Relaxed structures from a DFT study of gaseous TiCl2(OEt); name: dichloro(ethoxo)titanium

They can include metastable forms and fragments. An ion may have rearranged or come apart. Learned potentials proposed many of the starting structures.

The neutral form of TiCl2(OEt) (2 C, 2 Cl, 5 H, 1 O and 1 Ti atoms, doublet), relaxed in ωB97X-D3(BJ):
11
pbc="F F F"
Ti -2.182 -0.339 0.457
Cl -3.526 -1.874 1.349
Cl -2.932 1.584 -0.368
C 1.304 0.727 -0.546
C 0.937 -0.558 0.171
O -0.458 -0.631 0.385
H 1.001 1.595 0.043
H 0.809 0.779 -1.518
H 2.385 0.773 -0.704
H 1.232 -1.435 -0.414
H 1.429 -0.62 1.146

The cation of TiCl2(OEt) (2 C, 2 Cl, 5 H, 1 O and 1 Ti atoms, charge +1, singlet), relaxed in ωB97X-D3(BJ):
11
pbc="F F F"
Ti -2.112 -0.229 0.918
Cl -3.126 -1.861 0.008
Cl -2.726 1.682 0.217
C 1.152 0.555 -0.721
C 0.945 -0.446 0.388
O -0.45 -0.408 0.828
H 0.928 1.569 -0.386
H 0.539 0.313 -1.591
H 2.201 0.519 -1.024
H 1.122 -1.477 0.08
H 1.527 -0.22 1.282

The anion of TiCl2(OEt) (2 C, 2 Cl, 5 H, 1 O and 1 Ti atoms, charge -1, triplet), relaxed in ωB97X-D3(BJ):
11
pbc="F F F"
Ti -2.023 -0.212 1.026
Cl -3.128 -1.076 2.945
Cl -3.389 1.171 -0.328
C 1.187 0.607 -0.939
C 0.997 -0.577 0.004
O -0.25 -0.565 0.595
H 1.081 1.546 -0.388
H 0.421 0.59 -1.719
H 2.177 0.584 -1.411
H 1.142 -1.514 -0.561
H 1.785 -0.554 0.777
